Relaxed structures from a DFT study of these cases:
- HfCl4 adsorbed on a full inhibitor layer of butanal (bound by butanal → C4H7O* + ½ H2; 3.8 per nm²) on bare Ru(0001)
- the reaction HfCl4 → HfCl4* (between the inhibitors) at a full inhibitor layer of butanal (bound by butanal → C4H7O* + ½ H2; 3.8 per nm²) on bare Ru(0001)
- HfCl4 adsorbed on a full inhibitor layer of butanal (bound by butanal → C4H7O* + ½ H2; 3.8 per nm²), less one molecule per cell, on bare Ru(0001)
- the reaction HfCl4 → HfCl3* + Cl* at a full inhibitor layer of butanal (bound by butanal → C4H7O* + ½ H2; 3.8 per nm²), less one molecule per cell, on bare Ru(0001)

They can include metastable forms and reference structures, such as a clean host or a free molecule. Learned potentials proposed many of the starting structures, and made any amorphous part.

A slab (C24Cl4H42HfO6Ru100), relaxed in r2SCAN+rVV10 with the first 50 atoms held:
177
Lattice="13.485 0 0 -6.7425 11.6784 0 0 0 27.5" pbc="T T F"
Ru 0 1.557 6
Ru 2.697 1.557 6
Ru 5.394 1.557 6
Ru 8.091 1.557 6
Ru 10.788 1.557 6
Ru -1.349 3.893 6
Ru 1.348 3.893 6
Ru 4.045 3.893 6
Ru 6.742 3.893 6
Ru 9.439 3.893 6
Ru -2.697 6.229 6
Ru 0 6.229 6
Ru 2.697 6.229 6
Ru 5.394 6.229 6
Ru 8.091 6.229 6
Ru -4.046 8.564 6
Ru -1.349 8.564 6
Ru 1.348 8.564 6
Ru 4.045 8.564 6
Ru 6.742 8.564 6
Ru -5.394 10.9 6
Ru -2.697 10.9 6
Ru 0 10.9 6
Ru 2.697 10.9 6
Ru 5.394 10.9 6
Ru 1.348 0.779 8.126
Ru 4.045 0.779 8.126
Ru 6.742 0.779 8.126
Ru 9.439 0.779 8.126
Ru 12.136 0.779 8.126
Ru 0 3.114 8.126
Ru 2.697 3.114 8.126
Ru 5.394 3.114 8.126
Ru 8.091 3.114 8.126
Ru 10.788 3.114 8.126
Ru -1.349 5.45 8.126
Ru 1.348 5.45 8.126
Ru 4.045 5.45 8.126
Ru 6.742 5.45 8.126
Ru 9.439 5.45 8.126
Ru -2.697 7.786 8.126
Ru 0 7.786 8.126
Ru 2.697 7.786 8.126
Ru 5.394 7.786 8.126
Ru 8.091 7.786 8.126
Ru -4.046 10.121 8.126
Ru -1.349 10.121 8.126
Ru 1.348 10.121 8.126
Ru 4.045 10.121 8.126
Ru 6.742 10.121 8.126
Ru 10.806 1.549 10.23
Ru 8.098 1.556 10.245
Ru 4.047 3.889 10.237
Ru 9.438 3.882 10.238
Ru 8.086 6.233 10.218
Ru -1.352 8.567 10.234
Ru 1.357 8.553 10.249
Ru 6.737 8.558 10.244
Ru -5.393 10.9 10.238
Ru 2.704 10.885 10.239
Ru -0.004 1.559 10.263
Ru 2.7 1.55 10.262
Ru 5.405 1.552 10.262
Ru -1.343 3.877 10.267
Ru 1.344 3.885 10.262
Ru 6.738 3.897 10.278
Ru -2.7 6.235 10.256
Ru 0.014 6.224 10.252
Ru 2.684 6.229 10.252
Ru 5.397 6.222 10.251
Ru -4.043 8.565 10.26
Ru 4.027 8.562 10.256
Ru -2.69 10.898 10.272
Ru -0.007 10.907 10.258
Ru 5.366 10.904 10.253
Ru 1.338 0.771 12.27
Ru 6.787 0.775 12.298
Ru 12.124 0.767 12.289
Ru 2.757 3.116 12.295
Ru 5.336 3.126 12.298
Ru 8.149 3.121 12.275
Ru 10.729 3.113 12.307
Ru -1.372 5.435 12.264
Ru 1.316 5.429 12.334
Ru 4.028 5.468 12.259
Ru 9.431 5.464 12.262
Ru 0.005 7.772 12.285
Ru 5.378 7.807 12.28
Ru 8.07 7.768 12.287
Ru -4.082 10.123 12.291
Ru -1.323 10.111 12.315
Ru 1.361 10.116 12.263
Ru 4.046 10.149 12.287
Ru 6.744 10.146 12.276
Ru 9.419 0.723 12.408
Ru 4.026 0.751 12.406
Ru -0.023 3.079 12.388
Ru 6.733 5.398 12.416
Ru -2.684 7.75 12.354
Ru 2.726 7.796 12.468
O 9.452 3.012 14.072
O 4.106 3.167 14.07
C -1.365 8.414 14.139
C 7.806 6.004 14.232
H -0.358 7.836 14.157
H 7.412 1.353 14.277
O 1.11 5.135 14.349
O -1.276 9.709 14.315
C 8.391 0.823 14.354
C 9.519 1.693 14.386
C 4.405 1.903 14.421
H 8.805 5.555 14.397
C 3.816 7.326 14.379
O 7.83 7.381 14.379
O 5.125 7.784 14.357
Cl -5.61 10.338 14.393
C 0.919 3.833 14.46
C -2.463 7.594 14.539
C 3.473 0.875 14.616
H 2.427 1.184 14.584
C -0.338 3.193 14.583
C 6.681 5.221 14.615
H -1.219 5.862 14.562
C 2.78 8.253 14.645
H 1.806 3.249 14.733
H -1.195 3.842 14.742
H 3.719 6.288 14.724
H 3.173 9.262 14.76
H 12.369 1.189 14.863
H 5.389 1.78 14.874
H 7.127 3.121 14.874
H 5.812 5.803 14.885
H 0.984 10.543 14.899
H 10.363 1.41 15.015
H -2.894 5.514 14.996
H -3.283 8.116 15.03
C -2.096 6.251 15.117
H 0.552 1.38 15.308
C -0.415 1.891 15.34
C 1.603 11.345 15.316
H 1.245 6.952 15.392
H 2.615 10.955 15.448
C 6.829 3.98 15.474
H 0.86 8.671 15.473
H -3.317 10.557 15.471
C 1.658 7.939 15.602
C -2.947 11.554 15.699
Hf 6.583 8.398 15.761
H -1.864 11.448 15.778
H 5.841 3.755 15.88
H 8.848 4.246 16.241
Cl 5.253 10.31 16.311
H 6.801 0.551 16.573
C 7.829 4.147 16.619
C -1.713 6.344 16.595
C 7.786 0.088 16.673
H -0.889 7.047 16.737
C -0.827 2.129 16.791
H 11.67 2.597 16.843
H 2.113 0.403 16.973
C 3.204 0.353 17.025
H -1.402 5.37 16.978
C 2.137 7.997 17.056
H 8.449 0.811 17.153
H 7.596 5.024 17.224
H -2.564 6.695 17.182
Cl 8.456 8.643 17.232
H 12.622 1.192 17.347
H 3.577 1.347 17.29
H -0.117 2.798 17.284
H 7.802 3.271 17.271
Cl 5.557 6.919 17.289
H 2.827 7.183 17.273
H 2.66 8.932 17.269
H 0.942 10.904 17.336
H 1.287 7.917 17.737
H -3.283 11.339 17.829

A slab (C20Cl4H35HfO5Ru100), relaxed in r2SCAN+rVV10 with the first 50 atoms held:
165
Lattice="13.485 0 0 -6.7425 11.6784 0 0 0 25" pbc="T T F"
Ru 0 1.557 6
Ru 2.697 1.557 6
Ru 5.394 1.557 6
Ru 8.091 1.557 6
Ru 10.788 1.557 6
Ru -1.349 3.893 6
Ru 1.348 3.893 6
Ru 4.045 3.893 6
Ru 6.742 3.893 6
Ru 9.439 3.893 6
Ru -2.697 6.229 6
Ru 0 6.229 6
Ru 2.697 6.229 6
Ru 5.394 6.229 6
Ru 8.091 6.229 6
Ru -4.046 8.564 6
Ru -1.349 8.564 6
Ru 1.348 8.564 6
Ru 4.045 8.564 6
Ru 6.742 8.564 6
Ru -5.394 10.9 6
Ru -2.697 10.9 6
Ru 0 10.9 6
Ru 2.697 10.9 6
Ru 5.394 10.9 6
Ru 1.348 0.779 8.126
Ru 4.045 0.779 8.126
Ru 6.742 0.779 8.126
Ru 9.439 0.779 8.126
Ru 12.136 0.779 8.126
Ru 0 3.114 8.126
Ru 2.697 3.114 8.126
Ru 5.394 3.114 8.126
Ru 8.091 3.114 8.126
Ru 10.788 3.114 8.126
Ru -1.349 5.45 8.126
Ru 1.348 5.45 8.126
Ru 4.045 5.45 8.126
Ru 6.742 5.45 8.126
Ru 9.439 5.45 8.126
Ru -2.697 7.786 8.126
Ru 0 7.786 8.126
Ru 2.697 7.786 8.126
Ru 5.394 7.786 8.126
Ru 8.091 7.786 8.126
Ru -4.046 10.121 8.126
Ru -1.349 10.121 8.126
Ru 1.348 10.121 8.126
Ru 4.045 10.121 8.126
Ru 6.742 10.121 8.126
Ru -0.011 1.545 10.234
Ru 2.688 1.553 10.224
Ru 10.782 1.551 10.238
Ru -1.352 3.889 10.245
Ru 1.344 3.891 10.229
Ru 4.046 3.897 10.227
Ru 0.003 6.223 10.241
Ru 8.091 6.219 10.229
Ru -1.366 8.569 10.238
Ru 4.04 8.568 10.237
Ru -5.396 10.894 10.242
Ru -2.7 10.887 10.246
Ru 2.703 10.903 10.24
Ru 8.093 1.548 10.26
Ru 5.395 1.56 10.279
Ru 6.732 3.889 10.284
Ru 9.441 3.883 10.258
Ru -2.691 6.234 10.274
Ru 2.698 6.242 10.278
Ru 5.388 6.208 10.274
Ru -4.038 8.547 10.251
Ru 1.363 8.558 10.264
Ru 6.744 8.56 10.253
Ru -0.011 10.905 10.252
Ru 5.365 10.904 10.261
Ru 2.705 3.128 12.244
Ru 1.397 0.807 12.261
Ru 3.972 0.768 12.298
Ru 6.734 0.761 12.306
Ru 12.118 0.766 12.283
Ru -0.048 3.061 12.348
Ru 8.121 3.106 12.311
Ru 10.814 3.11 12.281
Ru -1.291 5.439 12.292
Ru 4.053 5.419 12.3
Ru 9.44 5.447 12.285
Ru 1.287 5.451 12.302
Ru 0.004 7.792 12.286
Ru 5.393 7.765 12.304
Ru 8.081 7.761 12.273
Ru -1.339 10.12 12.302
Ru 1.354 10.125 12.268
Ru 4.082 10.112 12.323
Ru 6.762 10.139 12.288
Ru 5.348 3.099 12.403
Ru 6.743 5.476 12.351
Ru -2.682 7.757 12.397
Ru 2.705 7.767 12.396
Ru -4.131 10.083 12.377
Ru 9.373 0.821 12.457
O 2.567 0.645 14.062
O 0.02 5.219 14.086
H -6.276 10.876 14.129
C 8.1 0.451 14.218
H 6.992 0.742 14.225
H -0.318 7.936 14.224
C 4.066 8.449 14.212
C -1.326 8.498 14.172
Cl 8.182 5.833 14.331
H 5.007 7.793 14.283
O -1.261 9.81 14.303
O 4.266 9.75 14.326
H 1.181 9.989 14.343
C -5.371 10.215 14.303
O 8.366 2.853 14.444
C -0.97 2.998 14.359
H -1.968 3.485 14.407
Cl 3.927 3.502 14.383
C 0.137 3.896 14.36
C -4.186 11.01 14.385
C 8.938 1.586 14.458
C -2.47 7.764 14.61
C 2.849 7.79 14.589
H 12.024 0.913 14.703
Hf 6.568 3.743 14.817
H 1.042 3.612 14.903
H -2.096 5.645 14.937
H 7.221 8.352 14.951
H -3.225 8.459 14.96
H 2.098 8.477 14.963
H -3.357 10.689 15.019
C 1.565 10.841 14.96
H 2.037 5.888 15.144
H 3.797 5.959 15.117
H 2.633 10.666 15.075
H 0.174 1.381 15.159
H 9.773 1.508 15.15
C -0.865 1.725 15.169
C 2.899 6.516 15.383
C 7.796 9.182 15.369
C -2.351 6.54 15.502
H -4.775 8.752 15.783
H -3.334 6.356 15.94
H 6.046 10.225 16.107
H -0.32 6.817 16.224
H -0.216 10.857 16.218
Cl 6.087 1.987 16.342
C 0.86 10.731 16.31
Cl 6.009 5.384 16.489
C 6.989 9.831 16.494
C 12.149 1.927 16.609
H 11.132 2.326 16.647
C -1.333 6.742 16.625
H 1.062 9.75 16.747
C 2.92 6.815 16.882
H -5.937 10.651 16.953
H 1.242 11.494 16.99
H -0.686 2.64 17.12
H 3.769 7.452 17.141
H 12.167 0.988 17.164
H 2.003 7.325 17.191
H -1.545 7.652 17.192
H -1.353 5.899 17.318
H 6.757 9.096 17.267
H 3.01 5.892 17.457

A slab (C20Cl4H35HfO5Ru100), relaxed in r2SCAN+rVV10 with the first 50 atoms held:
165
Lattice="13.485 0 0 -6.7425 11.6784 0 0 0 25" pbc="T T F"
Ru 0 1.557 6
Ru 2.697 1.557 6
Ru 5.394 1.557 6
Ru 8.091 1.557 6
Ru 10.788 1.557 6
Ru -1.349 3.893 6
Ru 1.348 3.893 6
Ru 4.045 3.893 6
Ru 6.742 3.893 6
Ru 9.439 3.893 6
Ru -2.697 6.229 6
Ru 0 6.229 6
Ru 2.697 6.229 6
Ru 5.394 6.229 6
Ru 8.091 6.229 6
Ru -4.046 8.564 6
Ru -1.349 8.564 6
Ru 1.348 8.564 6
Ru 4.045 8.564 6
Ru 6.742 8.564 6
Ru -5.394 10.9 6
Ru -2.697 10.9 6
Ru 0 10.9 6
Ru 2.697 10.9 6
Ru 5.394 10.9 6
Ru 1.348 0.779 8.126
Ru 4.045 0.779 8.126
Ru 6.742 0.779 8.126
Ru 9.439 0.779 8.126
Ru 12.136 0.779 8.126
Ru 0 3.114 8.126
Ru 2.697 3.114 8.126
Ru 5.394 3.114 8.126
Ru 8.091 3.114 8.126
Ru 10.788 3.114 8.126
Ru -1.349 5.45 8.126
Ru 1.348 5.45 8.126
Ru 4.045 5.45 8.126
Ru 6.742 5.45 8.126
Ru 9.439 5.45 8.126
Ru -2.697 7.786 8.126
Ru 0 7.786 8.126
Ru 2.697 7.786 8.126
Ru 5.394 7.786 8.126
Ru 8.091 7.786 8.126
Ru -4.046 10.121 8.126
Ru -1.349 10.121 8.126
Ru 1.348 10.121 8.126
Ru 4.045 10.121 8.126
Ru 6.742 10.121 8.126
Ru 2.694 1.554 10.245
Ru 8.086 1.564 10.241
Ru 10.798 1.556 10.223
Ru 1.353 3.891 10.249
Ru 9.438 3.882 10.243
Ru 5.395 6.224 10.238
Ru 6.75 8.547 10.244
Ru -1.349 8.562 10.23
Ru 4.047 8.56 10.245
Ru 2.689 10.892 10.231
Ru 5.387 10.896 10.232
Ru 5.388 1.539 10.269
Ru 0 1.565 10.26
Ru -1.347 3.881 10.273
Ru 4.037 3.872 10.255
Ru 6.739 3.887 10.26
Ru -2.705 6.237 10.254
Ru 0.005 6.218 10.257
Ru 2.69 6.236 10.277
Ru 8.073 6.236 10.262
Ru -4.054 8.559 10.266
Ru 1.347 8.554 10.262
Ru -5.403 10.898 10.258
Ru -2.7 10.887 10.253
Ru -0.012 10.908 10.253
Ru 9.398 0.743 12.336
Ru 1.349 0.765 12.293
Ru 6.769 0.792 12.305
Ru 12.152 0.794 12.262
Ru 2.689 3.099 12.295
Ru 5.391 3.107 12.292
Ru 8.153 3.144 12.31
Ru 10.727 3.116 12.319
Ru -1.378 5.438 12.272
Ru 1.332 5.433 12.336
Ru 4.051 5.417 12.282
Ru 6.756 5.455 12.314
Ru 9.413 5.482 12.269
Ru 0.011 7.765 12.306
Ru 2.718 7.8 12.32
Ru 8.084 7.752 12.299
Ru -4.094 10.098 12.319
Ru -1.314 10.1 12.311
Ru 1.356 10.118 12.274
Ru 6.661 10.126 12.315
Ru 4.098 10.169 12.263
Ru 4.035 0.765 12.389
Ru -0.01 3.087 12.392
Ru -2.698 7.74 12.375
Ru 5.342 7.763 12.414
O 9.388 2.906 14.106
H 3.219 8.661 14.1
H -4.446 9.569 14.117
O 5.331 10.064 14.059
C 2.793 0.126 14.182
H -0.282 7.852 14.189
C -1.321 8.399 14.157
C 8.396 0.667 14.285
H 7.392 1.168 14.319
Cl 5.416 4.555 14.34
C 4.098 7.973 14.304
O -1.271 9.699 14.338
H 1.924 0.794 14.354
C 9.492 1.582 14.365
C 0.983 3.864 14.412
O 1.108 5.176 14.36
H -1.289 5.737 14.401
C 5.307 8.736 14.374
C 4.048 0.798 14.495
C -2.412 7.552 14.544
H 1.284 10.203 14.478
C -0.254 3.181 14.592
H 1.913 3.292 14.611
H -1.106 3.829 14.774
C -4.156 10.438 14.807
H 4.817 0.147 14.91
H 12.588 1.121 14.851
H 10.362 1.292 14.958
H -2.964 5.517 14.97
C -2.088 6.172 15.042
O 3.991 2.021 15.127
H 3.213 6.144 15.066
H -3.214 8.043 15.086
H 6.082 8.422 15.075
C 1.724 11.049 15.059
H -3.211 10.116 15.239
H 2.777 10.787 15.213
C -0.325 1.897 15.386
C 3.753 7.021 15.425
H 7.254 10.715 15.393
H 0.679 1.486 15.512
C -5.273 10.452 15.845
H 4.67 6.671 15.907
H 1.929 8.052 15.961
H -0.09 11.307 16.216
H -5.371 9.469 16.313
C 2.871 7.758 16.433
C 0.971 11.112 16.383
C -1.532 6.174 16.466
H -0.603 6.747 16.515
Hf 4.907 2.909 16.56
H -5.037 11.178 16.627
H 11.534 2.538 16.679
Cl 7.241 3.153 16.748
C -0.942 2.125 16.764
H -1.323 5.16 16.809
H 3.36 8.662 16.806
H 1.052 10.168 16.923
H 8.11 0.233 17.012
H -2.252 6.625 17.153
H 12.48 1.189 17.324
H -0.34 2.828 17.344
H 2.634 7.117 17.283
Cl 3.504 4.481 17.548
Cl 4.675 1.109 18.037

A slab (C20Cl4H35HfO5Ru100), relaxed in r2SCAN+rVV10 with the first 50 atoms held:
165
Lattice="13.485 0 0 -6.7425 11.6784 0 0 0 25" pbc="T T F"
Ru 0 1.557 6
Ru 2.697 1.557 6
Ru 5.394 1.557 6
Ru 8.091 1.557 6
Ru 10.788 1.557 6
Ru -1.349 3.893 6
Ru 1.348 3.893 6
Ru 4.045 3.893 6
Ru 6.742 3.893 6
Ru 9.439 3.893 6
Ru -2.697 6.229 6
Ru 0 6.229 6
Ru 2.697 6.229 6
Ru 5.394 6.229 6
Ru 8.091 6.229 6
Ru -4.046 8.564 6
Ru -1.349 8.564 6
Ru 1.348 8.564 6
Ru 4.045 8.564 6
Ru 6.742 8.564 6
Ru -5.394 10.9 6
Ru -2.697 10.9 6
Ru 0 10.9 6
Ru 2.697 10.9 6
Ru 5.394 10.9 6
Ru 1.348 0.779 8.126
Ru 4.045 0.779 8.126
Ru 6.742 0.779 8.126
Ru 9.439 0.779 8.126
Ru 12.136 0.779 8.126
Ru 0 3.114 8.126
Ru 2.697 3.114 8.126
Ru 5.394 3.114 8.126
Ru 8.091 3.114 8.126
Ru 10.788 3.114 8.126
Ru -1.349 5.45 8.126
Ru 1.348 5.45 8.126
Ru 4.045 5.45 8.126
Ru 6.742 5.45 8.126
Ru 9.439 5.45 8.126
Ru -2.697 7.786 8.126
Ru 0 7.786 8.126
Ru 2.697 7.786 8.126
Ru 5.394 7.786 8.126
Ru 8.091 7.786 8.126
Ru -4.046 10.121 8.126
Ru -1.349 10.121 8.126
Ru 1.348 10.121 8.126
Ru 4.045 10.121 8.126
Ru 6.742 10.121 8.126
Ru -0.012 1.545 10.233
Ru 2.688 1.556 10.227
Ru 10.781 1.551 10.238
Ru -1.351 3.889 10.245
Ru 1.346 3.89 10.231
Ru 4.047 3.898 10.236
Ru 0.003 6.224 10.243
Ru 8.09 6.219 10.228
Ru -4.037 8.547 10.25
Ru -1.364 8.568 10.242
Ru 4.04 8.568 10.235
Ru -5.396 10.894 10.242
Ru -2.7 10.886 10.25
Ru 2.701 10.902 10.241
Ru 8.09 1.549 10.261
Ru 5.393 1.559 10.278
Ru 6.733 3.89 10.284
Ru 9.441 3.881 10.257
Ru -2.691 6.231 10.272
Ru 2.698 6.241 10.271
Ru 5.389 6.208 10.271
Ru 1.36 8.558 10.263
Ru 6.744 8.56 10.251
Ru -0.013 10.905 10.254
Ru 5.363 10.904 10.26
Ru 1.394 0.808 12.26
Ru 3.971 0.767 12.298
Ru 6.732 0.76 12.309
Ru 12.116 0.765 12.283
Ru -0.048 3.056 12.346
Ru 2.711 3.139 12.256
Ru 8.12 3.108 12.31
Ru 10.814 3.11 12.281
Ru -1.29 5.439 12.294
Ru 1.293 5.448 12.3
Ru 4.056 5.433 12.292
Ru 9.437 5.446 12.281
Ru 0.007 7.795 12.288
Ru 5.395 7.766 12.302
Ru 8.08 7.76 12.271
Ru -1.348 10.115 12.309
Ru 1.349 10.122 12.27
Ru 4.078 10.111 12.324
Ru 6.759 10.139 12.289
Ru 5.344 3.104 12.408
Ru 6.739 5.478 12.353
Ru -2.672 7.749 12.384
Ru 2.706 7.766 12.387
Ru -4.132 10.081 12.373
Ru 9.371 0.821 12.456
O 2.546 0.633 14.06
O 0.044 5.199 14.078
H 7.182 10.871 14.114
C 8.09 0.455 14.215
H 6.981 0.753 14.225
C 4.062 8.438 14.211
C -1.366 8.532 14.235
Cl 8.194 5.839 14.341
H 5.01 7.791 14.277
H -0.35 7.999 14.287
O 4.247 9.739 14.329
O -1.338 9.84 14.324
H 1.163 9.989 14.332
C -5.398 10.207 14.297
O 8.367 2.859 14.432
C -0.965 2.993 14.363
Cl 3.975 3.323 14.445
H -1.953 3.497 14.414
C 0.153 3.876 14.355
C -4.216 11.003 14.39
C 8.931 1.589 14.456
C -2.485 7.728 14.601
C 2.851 7.763 14.577
H 12.011 0.912 14.707
Hf 6.571 3.761 14.833
H 1.059 3.585 14.892
H -3.333 8.333 14.901
H 2.055 5.83 15.031
H 3.814 5.915 15.022
H 7.221 8.336 14.97
H 2.097 8.435 14.974
H -3.393 10.677 15.029
C 1.548 10.841 14.953
H -2.784 5.622 15.051
H 2.615 10.659 15.068
H 0.164 1.367 15.164
H 9.763 1.51 15.152
C -0.872 1.719 15.172
C 2.907 6.453 15.309
C 7.771 9.188 15.375
H -1.219 6.253 15.492
C -2.281 6.499 15.466
H -4.795 8.795 15.812
H 5.992 10.212 16.075
H -0.231 10.88 16.212
C 0.841 10.727 16.301
Cl 6.225 2.046 16.443
Cl 6.003 5.43 16.47
C 6.938 9.844 16.479
C 12.142 1.926 16.612
H 11.126 2.329 16.648
H 1.02 9.734 16.723
C 2.899 6.674 16.822
C -2.794 6.748 16.884
H -3.877 6.898 16.893
H -6.008 10.682 16.927
H 1.241 11.47 16.993
H -0.691 2.638 17.122
H 1.964 7.147 17.134
H 3.728 7.314 17.13
H 12.155 0.988 17.169
H -2.327 7.634 17.323
H 6.713 9.119 17.263
H 2.997 5.724 17.351
H -2.573 5.895 17.529

A slab (C20H35O5Ru100), relaxed in r2SCAN+rVV10 with the first 50 atoms held:
160
Lattice="13.485 0 0 -6.7425 11.6784 0 0 0 25" pbc="T T F"
Ru 0 1.557 6
Ru 2.697 1.557 6
Ru 5.394 1.557 6
Ru 8.091 1.557 6
Ru 10.788 1.557 6
Ru -1.349 3.893 6
Ru 1.348 3.893 6
Ru 4.045 3.893 6
Ru 6.742 3.893 6
Ru 9.439 3.893 6
Ru -2.697 6.229 6
Ru 0 6.229 6
Ru 2.697 6.229 6
Ru 5.394 6.229 6
Ru 8.091 6.229 6
Ru -4.046 8.564 6
Ru -1.349 8.564 6
Ru 1.348 8.564 6
Ru 4.045 8.564 6
Ru 6.742 8.564 6
Ru -5.394 10.9 6
Ru -2.697 10.9 6
Ru 0 10.9 6
Ru 2.697 10.9 6
Ru 5.394 10.9 6
Ru 1.348 0.779 8.126
Ru 4.045 0.779 8.126
Ru 6.742 0.779 8.126
Ru 9.439 0.779 8.126
Ru 12.136 0.779 8.126
Ru 0 3.114 8.126
Ru 2.697 3.114 8.126
Ru 5.394 3.114 8.126
Ru 8.091 3.114 8.126
Ru 10.788 3.114 8.126
Ru -1.349 5.45 8.126
Ru 1.348 5.45 8.126
Ru 4.045 5.45 8.126
Ru 6.742 5.45 8.126
Ru 9.439 5.45 8.126
Ru -2.697 7.786 8.126
Ru 0 7.786 8.126
Ru 2.697 7.786 8.126
Ru 5.394 7.786 8.126
Ru 8.091 7.786 8.126
Ru -4.046 10.121 8.126
Ru -1.349 10.121 8.126
Ru 1.348 10.121 8.126
Ru 4.045 10.121 8.126
Ru 6.742 10.121 8.126
Ru 10.801 1.549 10.234
Ru 2.693 1.564 10.236
Ru 5.407 1.554 10.244
Ru 8.089 1.567 10.244
Ru 2.687 6.232 10.248
Ru -1.348 8.561 10.234
Ru 4.048 8.556 10.249
Ru 6.746 8.563 10.235
Ru -2.688 10.882 10.233
Ru -0.013 10.906 10.244
Ru 2.707 10.887 10.235
Ru 5.382 10.899 10.248
Ru -0.007 1.56 10.267
Ru -1.351 3.879 10.277
Ru 1.348 3.888 10.259
Ru 4.046 3.881 10.251
Ru 6.731 3.887 10.277
Ru 9.432 3.877 10.254
Ru -2.7 6.238 10.262
Ru 0.003 6.215 10.255
Ru 5.394 6.236 10.256
Ru 8.078 6.23 10.258
Ru 1.356 8.549 10.256
Ru -4.047 8.552 10.272
Ru -5.401 10.902 10.25
Ru 4.001 0.732 12.334
Ru 1.362 0.781 12.288
Ru 6.774 0.793 12.303
Ru 12.134 0.759 12.291
Ru 2.767 3.121 12.296
Ru 5.338 3.122 12.337
Ru 10.721 3.111 12.323
Ru 8.128 3.151 12.325
Ru -1.372 5.445 12.273
Ru 1.315 5.449 12.339
Ru 6.731 5.425 12.291
Ru 4.046 5.474 12.28
Ru 9.422 5.473 12.283
Ru 0.019 7.764 12.31
Ru 2.686 7.798 12.287
Ru 8.076 7.76 12.32
Ru -4.047 10.113 12.275
Ru -1.313 10.114 12.307
Ru 1.38 10.099 12.269
Ru 4.032 10.11 12.28
Ru 6.731 10.132 12.313
Ru 9.413 0.72 12.358
Ru -0.042 3.086 12.392
Ru -2.698 7.763 12.399
Ru 5.385 7.767 12.383
O 3.957 2.845 14.118
O 9.343 2.879 14.129
H 1.918 1.181 14.236
C -1.335 8.46 14.181
C 6.624 8.507 14.227
C 2.902 0.641 14.252
C 8.344 0.641 14.273
H 7.337 1.148 14.285
O 0.862 5.247 14.338
H -0.354 7.858 14.259
H 7.634 7.964 14.296
O -1.211 9.768 14.315
O 6.662 9.818 14.339
C 4.029 1.516 14.364
C 9.438 1.557 14.381
H 3.841 5.437 14.399
H -4.296 10.199 14.432
C 0.749 3.939 14.479
H 9.32 5.455 14.512
H 1.236 10.183 14.533
C -0.48 3.239 14.569
C 5.479 7.732 14.582
C -2.513 7.75 14.588
H -1.37 3.861 14.669
H 6.366 5.764 14.738
H 12.359 1.181 14.806
H 1.661 3.413 14.79
H -1.63 5.81 14.792
H 4.873 1.2 14.98
H 10.286 1.264 15
H 4.669 8.346 14.979
H -3.272 8.402 15.016
C -3.863 11.033 15.038
C 1.656 11.046 15.088
C -2.375 6.433 15.305
C 5.621 6.393 15.261
H -2.837 10.734 15.251
H 2.706 10.795 15.274
C -0.556 1.951 15.353
C 4.304 5.655 15.385
H 0.445 1.534 15.466
C 9.799 5.695 15.48
H 4.414 4.69 15.877
H 3.559 6.256 15.913
H 9.924 4.744 15.998
H 9.076 6.306 16.029
H -5.757 11.22 16.083
H -0.179 11.358 16.188
H 6.029 6.549 16.272
H -1.944 6.62 16.301
C -4.698 11.109 16.313
C 0.876 11.168 16.394
C -1.174 2.165 16.733
H 11.302 2.58 16.651
H 2.37 0.272 16.931
H -4.582 10.193 16.896
H 8.01 0.31 17
H 0.94 10.246 16.975
H 12.248 1.225 17.286
H -0.575 2.867 17.317
